Relaxed surfaces of Na3Ti8B18 (P-6m2)

Miller indices refer to the conventional cell with roughly a = 3.0 Å, c = 36.3 Å. A slab's termination, or an adsorbate's site, needn't be the most stable one. Unless it was free, the lattice is the bulk crystal's, which may come from another functional.

A (0001) slab (36 B, 6 Na and 16 Ti atoms), relaxed in r2SCAN+rVV10 with the first 46 atoms held:
58
Lattice="3.0367 0 0 0 5.2598 0 0 0 47.8196" pbc="T T F"
B 1.518 0.877 12.629
B 0 1.753 12.629
B 0 3.507 12.629
B 1.518 4.383 12.629
Ti 0 0 14.232
Ti 1.518 2.63 14.232
B 1.518 0.877 15.84
B 0 1.753 15.84
B 0 3.507 15.84
B 1.518 4.383 15.84
Ti 0 0 17.445
Ti 1.518 2.63 17.445
B 1.518 0.877 19.047
B 0 1.753 19.047
B 0 3.507 19.047
B 1.518 4.383 19.047
Ti 0 0 20.65
Ti 1.518 2.63 20.65
B 1.518 0.877 22.255
B 0 1.753 22.255
B 0 3.507 22.255
B 1.518 4.383 22.255
Ti 0 0 23.86
Ti 1.518 2.63 23.86
B 1.518 0.877 25.463
B 0 1.753 25.463
B 0 3.507 25.463
B 1.518 4.383 25.463
Ti 0 0 27.065
Ti 1.518 2.63 27.065
B 1.518 0.877 28.67
B 0 1.753 28.67
B 0 3.507 28.67
B 1.518 4.383 28.67
Ti 0 0 30.278
Ti 1.518 2.63 30.278
B 1.518 0.877 31.882
B 0 1.753 31.882
B 0 3.507 31.882
B 1.518 4.383 31.882
Ti 0 0 33.486
Ti 1.518 2.63 33.486
B 1.518 0.877 35.051
B 0 1.753 35.051
B 0 3.507 35.051
B 1.518 4.383 35.051
Na 0 0.001 7.434
Na 1.518 2.629 7.434
B 1.518 0.877 9.462
B 0 1.753 9.462
B 0 3.507 9.462
B 1.518 4.383 9.462
Ti 0 0 11.014
Ti 1.518 2.63 11.014
Na 0 0.004 37.067
Na 1.518 2.625 37.126
Na 1.518 4.509 40.278
Na 0 1.876 42.284

A (10-17) slab (90 B, 15 Na and 40 Ti atoms), relaxed in r2SCAN+rVV10 with the first 87 atoms held:
145
Lattice="3.0367 0 0 1.5184 40.7093 0 0 0 30.2312" pbc="T T F"
B 3.037 0.657 11.65
Ti 3.037 39.54 11.707
B 1.518 37.71 11.762
Ti 3.037 28.574 12.044
B 1.518 30.402 11.988
B 1.518 26.748 12.101
B 1.518 3.881 12.302
B 1.518 19.438 12.326
Na 3.037 6.105 12.446
Na 3.037 9.849 12.379
Ti 3.037 17.61 12.383
B 1.518 15.818 12.457
B 3.037 37.313 12.544
Ti 1.518 35.485 12.6
B 3.037 33.66 12.657
Ti 1.518 24.526 12.94
B 3.037 26.352 12.883
B 3.037 22.698 12.996
B 3.037 3.484 13.083
Na 1.518 13.197 13.094
Ti 1.518 1.692 13.157
B 3.037 15.421 13.238
B 1.518 40.574 13.214
B 1.518 33.263 13.439
Ti 3.037 31.437 13.496
B 1.518 29.609 13.552
Ti 3.037 20.472 13.833
B 1.518 22.302 13.778
B 1.518 18.645 13.89
B 3.037 40.177 13.996
B 3.037 36.52 14.107
Ti 1.518 38.351 14.052
B 3.037 29.213 14.334
B 3.037 25.559 14.447
Ti 1.518 27.385 14.39
B 3.037 2.692 14.647
Na 1.518 8.66 14.725
Ti 1.518 16.421 14.728
B 3.037 18.248 14.672
Na 1.518 4.916 14.792
B 3.037 14.628 14.802
Ti 3.037 34.296 14.945
B 1.518 36.124 14.889
B 1.518 32.47 15.002
B 1.518 25.163 15.229
B 1.518 21.509 15.342
Ti 3.037 23.337 15.286
B 1.518 2.295 15.429
Na 3.037 12.008 15.439
Ti 3.037 0.502 15.503
B 1.518 14.232 15.584
B 3.037 39.384 15.559
Ti 1.518 30.248 15.841
B 3.037 32.074 15.784
B 3.037 28.42 15.897
B 3.037 21.112 16.124
B 3.037 17.456 16.236
Ti 1.518 19.282 16.179
B 1.518 38.988 16.341
Ti 3.037 37.161 16.398
B 1.518 35.331 16.453
Ti 3.037 26.196 16.735
B 1.518 28.024 16.679
B 1.518 24.37 16.793
B 1.518 1.502 16.993
B 1.518 17.059 17.017
Na 3.037 3.726 17.138
Na 3.037 7.471 17.07
B 1.518 13.439 17.148
Ti 3.037 15.232 17.074
B 3.037 34.935 17.235
B 3.037 31.281 17.348
Ti 1.518 33.107 17.291
Ti 1.518 22.148 17.632
B 3.037 23.973 17.574
B 3.037 20.32 17.688
B 3.037 1.106 17.775
Na 1.518 10.819 17.785
Ti 3.037 40.022 17.849
B 3.037 13.043 17.93
B 1.518 38.195 17.905
B 1.518 30.885 18.13
B 1.518 27.231 18.243
Ti 3.037 29.059 18.187
Ti 3.037 18.093 18.524
B 1.518 19.923 18.47
B 1.518 16.266 18.581
B 1.518 28.961 7.668
B 3.037 28.725 8.122
Ti 1.518 26.792 8.303
B 3.037 25.108 8.39
B 1.518 24.623 8.989
Ti 3.037 22.816 9.191
B 1.518 21.136 9.29
Na 1.518 11.048 9.412
Na 1.518 7.176 9.566
B 3.037 27.908 9.743
Ti 1.518 29.706 9.766
B 3.037 20.638 9.899
Ti 1.518 18.807 10.057
B 3.037 4.98 10.202
B 3.037 17.199 10.203
Na 3.037 14.558 10.444
B 1.518 27.517 10.535
B 1.518 4.626 10.578
B 1.518 23.863 10.637
Ti 3.037 25.694 10.631
Ti 3.037 2.772 10.866
B 1.518 16.694 10.872
B 1.518 1.121 10.975
B 3.037 30.827 11.205
Ti 1.518 32.565 11.288
B 3.037 23.479 11.427
B 3.037 19.847 11.536
Ti 1.518 21.663 11.531
Ti 1.518 35.976 18.699
B 3.037 37.791 18.695
B 3.037 34.164 18.803
Ti 1.518 25.029 18.997
B 3.037 26.823 19.026
B 3.037 15.803 19.255
B 3.037 0.234 19.36
Ti 1.518 14.154 19.365
Ti 3.037 31.957 19.599
B 1.518 33.783 19.59
B 3.037 12.302 19.653
B 1.518 30.132 19.709
Na 1.518 2.364 19.778
B 1.518 11.946 20.028
B 3.037 40.439 20.029
Na 1.518 6.135 20.093
Ti 1.518 38.832 20.172
B 3.037 37.006 20.33
Ti 1.518 27.907 20.51
B 3.037 29.756 20.513
B 3.037 25.965 20.619
Na 3.037 9.769 20.663
B 1.518 36.51 20.941
Ti 3.037 34.837 21.035
B 1.518 25.776 21.116
B 1.518 33.034 21.231
B 3.037 32.545 21.836
Ti 1.518 30.891 21.936
B 3.037 28.996 22.162
B 1.518 28.7 22.592

A (10-16) slab (90 B, 15 Na and 40 Ti atoms), relaxed in r2SCAN+rVV10 with the first 99 atoms held:
145
Lattice="3.0367 0 0 0 39.5895 0 0 0 31.5194" pbc="T T F"
Na 0 15.492 11.616
B 1.518 17.721 11.628
B 0 24.621 11.76
Ti 1.518 22.798 11.923
B 1.518 31.553 11.905
B 0 20.977 12.088
Ti 0 29.732 12.069
B 1.518 5.796 12.181
B 1.518 27.912 12.234
Ti 1.518 36.664 12.214
Ti 0 4.011 12.361
B 0 34.845 12.379
B 1.518 2.19 12.525
B 1.518 20.628 12.892
B 0 27.563 13.038
Ti 0 18.807 13.056
B 1.518 17.022 13.236
Ti 1.518 25.744 13.203
B 1.518 34.495 13.183
B 0 1.841 13.329
Ti 0 32.676 13.348
B 0 23.923 13.368
Ti 1.518 0.021 13.494
Na 0 11.06 13.512
B 1.518 30.854 13.512
B 0 37.786 13.657
B 1.518 5.097 13.789
Na 0 7.326 13.801
Na 1.518 14.444 14.028
B 0 16.673 14.04
B 1.518 23.573 14.171
Ti 0 21.749 14.335
B 0 30.505 14.316
B 1.518 19.929 14.5
Ti 1.518 28.684 14.481
B 1.518 37.437 14.461
B 0 4.748 14.593
B 0 26.864 14.646
Ti 0 35.615 14.626
Ti 1.518 2.962 14.773
B 1.518 33.796 14.791
B 0 1.142 14.937
B 0 19.58 15.304
B 1.518 26.515 15.45
Ti 1.518 17.759 15.468
B 0 15.974 15.648
Ti 0 24.696 15.615
B 0 33.447 15.595
B 1.518 0.792 15.741
B 1.518 22.874 15.779
Ti 1.518 31.628 15.76
Na 1.518 10.011 15.924
B 0 29.806 15.924
Ti 0 38.562 15.906
B 1.518 36.738 16.069
B 0 4.049 16.201
Na 1.518 6.278 16.213
Na 0 13.396 16.439
B 1.518 15.625 16.452
B 0 22.525 16.583
Ti 1.518 20.701 16.747
B 1.518 29.457 16.728
B 0 18.881 16.912
Ti 0 27.635 16.893
B 0 36.389 16.873
B 1.518 3.699 17.005
Ti 1.518 34.567 17.038
B 1.518 25.816 17.058
Ti 0 1.914 17.185
B 0 32.748 17.203
B 1.518 0.094 17.349
B 1.518 18.532 17.716
Ti 0 16.711 17.88
B 0 25.467 17.862
Ti 1.518 23.648 18.027
B 1.518 32.399 18.007
B 1.518 14.926 18.06
B 0 21.826 18.191
Ti 0 30.579 18.172
B 0 39.334 18.153
Na 0 8.963 18.336
B 1.518 28.758 18.336
Ti 1.518 37.514 18.318
B 0 35.69 18.481
B 1.518 3.001 18.613
Na 0 5.229 18.625
Na 1.518 12.348 18.851
B 0 14.576 18.864
B 1.518 21.477 18.995
B 0 28.409 19.14
Ti 0 19.653 19.159
B 1.518 17.833 19.324
Ti 1.518 26.587 19.305
B 1.518 35.34 19.285
B 0 2.651 19.417
Ti 0 33.519 19.45
Ti 1.518 0.866 19.597
B 1.518 31.7 19.615
B 0 38.635 19.761
B 1.518 29.853 7.677
B 0 29.65 8.144
Ti 1.518 27.727 8.438
B 0 26.053 8.623
B 1.518 25.603 9.25
Ti 0 23.802 9.557
B 1.518 22.119 9.74
Ti 1.518 30.728 9.73
B 0 28.934 9.81
B 0 21.654 10.388
Na 1.518 12.047 10.488
B 1.518 28.587 10.624
Ti 1.518 19.813 10.676
Ti 0 26.774 10.826
Na 1.518 8.245 10.86
B 0 18.201 10.921
B 1.518 24.946 10.939
B 0 31.936 11.095
Ti 1.518 33.685 11.068
B 0 6.169 11.706
B 0 17.41 20.024
Ti 1.518 15.77 20.232
B 0 31.358 20.435
B 0 13.938 20.629
Ti 1.518 29.538 20.551
B 1.518 38.295 20.57
Ti 0 36.485 20.685
B 0 27.639 20.8
B 1.518 34.681 20.905
B 0 1.888 21.045
B 1.518 13.606 21.024
Na 1.518 4.041 21.332
B 1.518 27.479 21.326
Na 1.518 7.822 21.429
B 1.518 1.43 21.745
B 0 34.352 21.729
Na 0 11.474 21.793
Ti 1.518 32.531 21.84
Ti 0 39.431 21.986
B 0 30.654 22.092
B 1.518 37.634 22.241
B 1.518 30.429 22.593
B 0 37.197 22.883
Ti 1.518 35.56 23.091
B 0 33.689 23.422
B 1.518 33.429 23.876

A (10-16) slab (90 B, 15 Na and 40 Ti atoms), relaxed in r2SCAN+rVV10 with the first 52 atoms held:
145
Lattice="3.0367 0 0 0 39.5895 0 0 0 26.753" pbc="T T F"
B 0 11.037 11.232
Ti 0 2.315 11.265
B 0 33.154 11.285
B 1.518 0.496 11.43
Ti 1.518 9.252 11.412
B 0 7.431 11.576
B 0 25.869 11.943
Ti 1.518 24.048 12.107
B 1.518 32.804 12.089
B 0 0.147 12.234
B 0 22.263 12.287
Ti 0 30.985 12.254
B 1.518 7.082 12.38
B 1.518 29.164 12.418
Ti 1.518 37.917 12.399
Ti 0 5.262 12.545
Na 1.518 16.301 12.563
B 0 36.095 12.563
B 1.518 3.438 12.708
B 0 10.338 12.84
Na 1.518 12.567 12.852
Na 0 19.685 13.078
B 1.518 21.914 13.091
B 0 28.814 13.222
Ti 1.518 26.99 13.386
B 1.518 35.746 13.367
B 0 3.088 13.512
Ti 0 33.925 13.532
B 1.518 9.989 13.644
B 0 25.17 13.551
Ti 1.518 1.267 13.677
B 1.518 32.105 13.697
Ti 0 8.204 13.824
B 0 39.037 13.842
B 1.518 6.383 13.988
B 1.518 24.821 14.354
Ti 0 23 14.519
B 0 31.756 14.501
B 1.518 38.688 14.646
B 1.518 21.215 14.699
Ti 1.518 29.937 14.666
B 0 6.033 14.792
B 0 28.115 14.83
Ti 0 36.869 14.811
Ti 1.518 4.213 14.957
Na 0 15.253 14.975
B 1.518 35.047 14.975
B 0 2.39 15.12
B 1.518 9.29 15.252
Na 0 11.519 15.264
Na 1.518 18.637 15.49
B 0 20.866 15.503
Na 1.518 18.173 6.462
Na 1.518 14.434 7.339
B 0 2.089 7.478
Ti 1.518 0.434 7.611
B 1.518 9.015 7.627
Ti 0 32.966 7.556
Ti 0 7.359 7.746
B 0 24.109 7.723
B 1.518 31.328 7.673
B 0 38.266 7.822
Na 0 21.6 7.863
B 1.518 5.668 7.954
B 1.518 23.975 8.156
B 0 12.406 8.328
B 0 30.871 8.319
B 1.518 37.824 8.451
B 0 5.181 8.567
Ti 1.518 29.066 8.623
B 1.518 12.066 8.685
Ti 1.518 3.318 8.776
B 0 27.402 8.818
B 1.518 34.204 8.847
Ti 0 36.028 8.763
Ti 0 10.187 8.94
B 0 1.51 9.063
B 1.518 8.413 9.206
Na 0 17.474 9.548
B 1.518 26.95 9.479
Ti 0 25.146 9.734
B 0 33.849 9.661
B 1.518 1.176 9.845
B 1.518 23.285 9.847
Ti 1.518 32.045 9.878
B 0 8.087 9.99
B 0 30.199 9.997
Ti 0 38.951 10.027
B 1.518 37.143 10.138
B 0 4.456 10.247
Ti 1.518 6.281 10.177
B 1.518 11.374 10.401
Na 0 13.819 10.388
Na 1.518 20.751 10.595
B 0 22.958 10.656
B 1.518 29.856 10.807
B 0 36.787 10.941
Ti 0 28.05 11.022
B 1.518 4.12 11.067
B 1.518 26.243 11.141
Ti 1.518 34.964 11.11
B 1.518 27.757 15.632
Ti 0 25.952 15.744
B 0 34.724 15.804
Ti 1.518 32.894 15.906
Ti 0 0.229 16.042
B 1.518 2.044 15.955
B 1.518 24.148 15.962
B 0 8.939 16.085
B 0 31.077 16.119
Ti 1.518 7.145 16.187
B 1.518 38.006 16.227
B 0 5.314 16.371
B 0 23.83 16.776
Ti 1.518 22 16.874
B 1.518 30.725 16.935
B 0 37.66 17.009
B 1.518 4.96 17.149
Ti 0 28.869 17.058
B 0 20.224 17.163
B 1.518 27.057 17.288
Ti 1.518 35.871 17.268
Ti 0 3.164 17.42
B 0 34.056 17.483
B 1.518 1.317 17.641
B 0 8.108 17.7
Na 1.518 10.265 17.998
B 1.518 20.01 17.987
B 0 26.643 17.969
Na 1.518 14.092 18.054
Ti 1.518 24.967 18.149
B 1.518 33.579 18.104
B 0 0.827 18.254
Ti 0 31.955 18.296
B 1.518 7.639 18.37
B 0 23.148 18.444
Ti 1.518 38.717 18.469
Ti 0 5.989 18.638
Na 0 17.805 18.62
B 1.518 30.045 18.618
B 0 37.065 18.591
B 1.518 4.344 18.722
B 1.518 22.693 19.084
B 0 29.809 19.075
Ti 0 21.057 19.257

A (10-15) slab (90 B, 15 Na and 40 Ti atoms), relaxed in r2SCAN+rVV10 with the first 54 atoms held:
145
Lattice="3.0367 0 0 1.5184 38.6167 0 0 0 27.1456" pbc="T T F"
B 1.518 20.018 11.276
Ti 1.518 0.045 11.502
B 1.518 5.171 11.493
B 3.037 33.542 11.512
B 1.518 26.615 11.8
Ti 1.518 31.735 11.79
B 1.518 36.857 11.78
Na 3.037 14.085 11.924
B 3.037 19.72 12.1
Ti 3.037 24.805 12.077
B 3.037 29.929 12.068
Na 1.518 17.495 12.227
B 3.037 4.872 12.317
Na 3.037 10.376 12.446
B 1.518 22.998 12.355
Ti 1.518 3.066 12.596
B 1.518 8.151 12.572
B 3.037 36.558 12.604
B 3.037 1.256 12.872
B 1.518 29.631 12.893
Ti 1.518 34.753 12.883
B 3.037 22.7 13.18
Ti 3.037 27.825 13.171
B 3.037 32.945 13.161
B 3.037 7.852 13.397
B 1.518 26.018 13.449
Ti 1.518 20.893 13.458
B 1.518 0.957 13.697
Ti 1.518 6.082 13.688
B 3.037 19.123 13.749
B 3.037 4.275 13.966
B 1.518 32.647 13.985
Ti 1.518 37.766 13.974
B 3.037 25.719 14.273
Ti 3.037 30.839 14.263
B 3.037 35.961 14.253
Na 1.518 13.189 14.397
B 1.518 29.034 14.541
B 1.518 18.824 14.573
Ti 1.518 23.909 14.55
Na 3.037 16.599 14.7
B 1.518 3.977 14.79
B 3.037 22.103 14.828
Na 1.518 9.48 14.919
B 3.037 7.255 15.045
Ti 3.037 2.17 15.068
B 1.518 35.663 15.077
B 1.518 0.36 15.345
B 3.037 28.735 15.365
Ti 3.037 33.857 15.356
Ti 1.518 26.93 15.644
B 1.518 32.05 15.633
B 1.518 21.804 15.652
B 1.518 6.957 15.869
Na 3.037 11.755 6.733
B 1.518 24.725 7.661
B 3.037 38.223 7.736
Ti 1.518 4.738 7.773
B 1.518 9.826 7.822
B 3.037 3.142 7.991
B 1.518 31.297 8.029
Ti 1.518 36.58 7.968
B 3.037 24.507 8.134
B 3.037 9.509 8.262
Ti 3.037 29.657 8.265
B 3.037 34.896 8.284
Na 1.518 14.908 8.642
Ti 1.518 22.617 8.556
B 1.518 27.926 8.588
B 1.518 2.701 8.656
Ti 1.518 7.785 8.812
B 3.037 21.068 8.907
B 1.518 34.444 8.928
Ti 3.037 0.889 8.975
B 3.037 6.011 9.004
B 3.037 27.561 9.275
Ti 3.037 32.601 9.259
Na 3.037 18.492 9.449
B 3.037 37.731 9.354
B 1.518 20.665 9.622
Ti 1.518 25.764 9.615
B 1.518 30.818 9.649
B 1.518 5.725 9.834
Na 1.518 11.404 9.796
B 3.037 23.911 9.86
B 3.037 9.004 10.066
Ti 3.037 3.947 10.164
B 1.518 37.435 10.157
B 1.518 2.115 10.367
B 3.037 30.529 10.449
Ti 3.037 35.635 10.456
B 1.518 23.61 10.695
Ti 1.518 28.73 10.747
B 1.518 33.822 10.654
B 1.518 8.746 10.899
Ti 3.037 21.797 11.029
B 3.037 26.937 10.975
B 3.037 1.834 11.2
Ti 3.037 6.945 11.215
Ti 3.037 20.027 15.932
B 3.037 25.14 15.946
Ti 3.037 5.177 16.116
B 3.037 0.038 16.17
B 1.518 18.221 16.245
Ti 3.037 36.862 16.399
B 1.518 3.365 16.451
B 3.037 31.769 16.491
Ti 1.518 29.957 16.69
B 1.518 35.062 16.696
B 1.518 24.859 16.779
Ti 3.037 23.027 16.982
B 3.037 28.157 16.989
B 3.037 17.962 17.077
B 3.037 3.063 17.285
Na 1.518 15.559 17.345
B 1.518 21.246 17.312
Na 3.037 12.105 17.385
Ti 1.518 1.21 17.531
B 1.518 6.308 17.522
B 3.037 34.773 17.497
Na 3.037 8.486 17.776
B 1.518 27.861 17.791
Ti 1.518 32.991 17.887
B 1.518 38.03 17.871
B 3.037 20.962 18.144
B 3.037 5.904 18.238
Ti 3.037 26.085 18.171
B 3.037 31.148 18.218
Ti 1.518 19.183 18.331
B 1.518 24.273 18.489
Ti 1.518 4.356 18.589
B 3.037 37.666 18.557
B 3.037 17.456 18.888
B 1.518 30.696 18.861
Ti 1.518 35.934 18.88
B 3.037 2.466 19.011
B 3.037 34.295 19.117
B 3.037 23.832 19.155
Ti 3.037 29.011 19.177
B 1.518 17.146 19.324
Ti 1.518 22.236 19.373
B 1.518 27.368 19.409
B 1.518 2.248 19.485
Na 1.518 11.744 20.524
Na 3.037 15.228 20.455

A (10-14) slab (90 B, 15 Na and 40 Ti atoms), relaxed in r2SCAN+rVV10 with the first 56 atoms held:
145
Lattice="3.0367 0 0 0 37.8022 0 0 0 27.5513" pbc="T T F"
B 0 23.072 11.427
B 0 29.689 11.519
B 1.518 33.013 11.569
B 1.518 1.861 11.671
B 0 5.186 11.721
B 0 11.803 11.813
Ti 1.518 27.901 11.913
Ti 0 0.078 12.067
Ti 1.518 10.055 12.219
B 1.518 22.828 12.269
B 0 26.116 12.309
B 0 32.769 12.411
Na 1.518 17.193 12.462
Na 0 20.616 12.541
B 1.518 36.095 12.462
B 1.518 4.942 12.563
B 0 8.27 12.615
Ti 1.518 30.986 12.807
Ti 0 3.156 12.959
Na 1.518 13.527 13.225
B 1.518 25.873 13.151
B 0 29.201 13.203
B 0 35.851 13.304
B 1.518 1.373 13.355
B 1.518 8.026 13.457
B 0 11.315 13.497
Ti 0 24.088 13.547
Ti 1.518 34.065 13.699
Ti 0 6.242 13.853
B 1.518 22.34 13.953
B 1.518 28.957 14.045
B 0 32.282 14.095
B 0 1.129 14.197
B 1.518 4.454 14.247
B 1.518 11.071 14.339
Ti 0 27.169 14.439
Ti 1.518 37.148 14.593
Ti 0 9.323 14.745
B 0 22.096 14.795
B 1.518 25.385 14.835
B 1.518 32.038 14.937
Na 0 16.462 14.988
B 0 35.363 14.988
B 0 4.21 15.089
B 1.518 7.539 15.141
Na 1.518 19.884 15.067
Ti 0 30.255 15.334
Ti 1.518 2.425 15.485
B 0 25.141 15.677
B 1.518 28.469 15.729
Na 0 12.795 15.751
B 1.518 35.119 15.83
B 0 0.642 15.881
B 0 7.295 15.983
B 1.518 10.583 16.023
Ti 1.518 23.356 16.073
Na 0 22.885 6.995
Na 1.518 14.701 7.576
B 1.518 37.434 7.674
B 0 9.559 7.813
Ti 1.518 32.353 7.888
Ti 0 4.511 8.047
B 1.518 27.283 8.203
B 0 30.781 8.215
B 0 37.277 8.173
B 1.518 9.41 8.315
B 1.518 2.908 8.369
Ti 0 25.674 8.5
Ti 1.518 35.463 8.726
B 0 12.816 8.786
Ti 0 7.622 8.878
B 1.518 23.979 8.938
B 1.518 30.384 8.91
Na 0 17.999 9
B 0 33.711 9.033
B 0 2.581 9.106
B 1.518 5.858 9.184
B 1.518 12.59 9.232
Ti 0 28.61 9.353
Ti 1.518 0.822 9.552
Ti 0 10.744 9.718
B 0 23.634 9.697
Na 1.518 21.429 9.815
B 1.518 26.87 9.838
B 1.518 33.467 9.879
B 0 36.815 9.922
B 0 5.64 10.033
B 1.518 8.969 10.073
Ti 0 31.713 10.323
Ti 1.518 3.885 10.481
Na 0 14.505 10.633
B 0 26.612 10.651
B 1.518 29.91 10.656
B 0 2.103 10.834
B 1.518 36.57 10.768
B 0 8.736 10.922
B 1.518 12.082 10.979
Ti 1.518 24.825 11.051
Ti 0 34.782 11.176
Ti 1.518 6.956 11.328
Ti 0 33.35 16.225
Ti 1.518 5.514 16.372
B 0 21.611 16.53
B 0 28.224 16.575
B 1.518 31.557 16.632
B 1.518 0.394 16.717
B 0 3.727 16.783
B 0 10.357 16.89
Ti 1.518 26.451 16.911
Ti 0 36.412 17.072
Ti 1.518 8.571 17.226
B 0 24.69 17.332
B 1.518 21.369 17.377
B 0 31.311 17.48
B 1.518 34.659 17.518
B 1.518 3.476 17.628
B 0 6.807 17.67
Na 0 18.904 17.789
Ti 1.518 29.499 17.854
Ti 0 1.672 17.999
Na 1.518 15.469 18.019
B 1.518 24.488 18.152
B 0 27.733 18.313
B 0 34.429 18.366
B 1.518 37.716 18.446
B 1.518 6.561 18.505
B 0 9.78 18.568
Na 1.518 11.947 18.644
Ti 0 22.793 18.662
Ti 1.518 32.666 18.676
Ti 0 4.815 18.831
B 1.518 27.415 19.022
B 1.518 20.867 19.145
B 0 30.861 19.23
B 0 37.39 19.184
B 1.518 9.399 19.321
B 1.518 3.009 19.376
B 0 20.675 19.543
Ti 0 25.732 19.458
Ti 1.518 35.782 19.504
Ti 0 7.888 19.681
B 1.518 30.696 19.73
B 1.518 24.112 19.8
B 0 2.849 19.879
Na 0 14.502 21.128

A (10-12) slab (72 B, 12 Na and 32 Ti atoms), relaxed in r2SCAN+rVV10 with the first 68 atoms held:
116
Lattice="3.0367 0 0 0 36.688 0 0 0 29.3131" pbc="T T F"
Ti 1.518 3.629 11.669
Na 1.518 17.087 11.847
B 1.518 28.956 11.795
B 0 35.431 11.847
B 0 11.658 11.947
Ti 0 24.065 11.972
Ti 1.518 6.809 12.13
B 0 1.918 12.307
B 1.518 32.131 12.255
Ti 0 27.24 12.432
Ti 1.518 9.983 12.59
B 1.518 22.39 12.615
B 1.518 35.305 12.715
B 0 5.092 12.767
Ti 0 30.419 12.893
Na 1.518 13.561 13.108
B 1.518 25.527 13.07
B 1.518 1.792 13.175
B 0 8.27 13.227
Ti 0 33.591 13.352
B 0 22.265 13.483
B 1.518 28.705 13.53
B 1.518 4.967 13.635
B 0 11.407 13.682
Ti 0 0.08 13.813
B 0 25.401 13.937
B 1.518 31.879 13.99
B 1.518 8.144 14.095
Na 1.518 20.111 14.057
Ti 0 3.252 14.272
B 0 28.579 14.398
B 1.518 11.281 14.549
Na 0 16.71 14.45
B 1.518 35.054 14.45
Ti 1.518 23.688 14.575
Ti 0 6.432 14.733
B 1.518 1.541 14.91
B 0 31.754 14.858
Ti 1.518 26.863 15.035
Ti 0 9.606 15.193
B 0 22.013 15.218
B 0 34.928 15.318
B 1.518 4.715 15.37
Ti 1.518 30.042 15.496
Na 0 13.184 15.711
B 0 25.15 15.673
B 0 1.415 15.777
B 1.518 7.893 15.83
Ti 1.518 33.214 15.955
B 1.518 21.888 16.086
B 0 28.328 16.133
B 0 4.589 16.237
B 1.518 11.03 16.285
Ti 1.518 36.391 16.415
B 1.518 25.024 16.54
B 0 31.502 16.593
B 0 7.767 16.698
Na 0 19.734 16.66
Ti 1.518 2.875 16.875
B 1.518 28.202 17.001
Na 1.518 16.333 17.053
B 0 34.677 17.053
B 0 10.904 17.152
Ti 0 23.311 17.178
Ti 1.518 6.055 17.335
B 0 1.164 17.513
B 1.518 31.377 17.46
Ti 0 26.486 17.638
B 1.518 23.123 7.7
B 0 23.11 8.157
Na 1.518 20.748 8.454
B 1.518 29.395 8.596
Na 0 17.245 8.651
B 0 29.266 9.117
B 1.518 32.618 9.062
Ti 1.518 24.472 9.491
B 0 32.598 9.601
Ti 1.518 27.587 9.916
Na 0 13.664 10.037
B 0 22.762 9.985
Ti 1.518 30.794 10.308
B 1.518 5.428 10.419
B 0 25.916 10.481
Ti 1.518 33.982 10.831
B 1.518 22.624 10.853
B 0 29.069 10.918
B 0 5.354 10.955
Na 0 20.467 11.344
B 1.518 25.775 11.338
Ti 1.518 0.432 11.369
B 1.518 11.884 11.39
B 0 32.277 11.387
Ti 1.518 9.213 17.749
Ti 0 29.687 17.939
B 1.518 34.533 17.921
B 0 4.338 17.979
B 1.518 1.054 18.388
B 0 7.509 18.438
B 1.518 24.779 18.368
Ti 0 32.827 18.477
Na 1.518 12.766 18.624
B 1.518 4.212 18.837
B 0 10.608 18.909
B 0 24.704 18.903
Ti 0 36.015 18.998
B 1.518 7.384 19.313
Ti 0 2.531 19.395
B 1.518 10.355 19.69
B 1.518 34.21 19.707
Ti 0 5.672 19.854
B 1.518 0.856 20.192
B 0 34.189 20.246
Ti 0 8.889 20.341
B 0 0.721 20.713
B 1.518 7.105 21.117
B 0 7.012 21.62
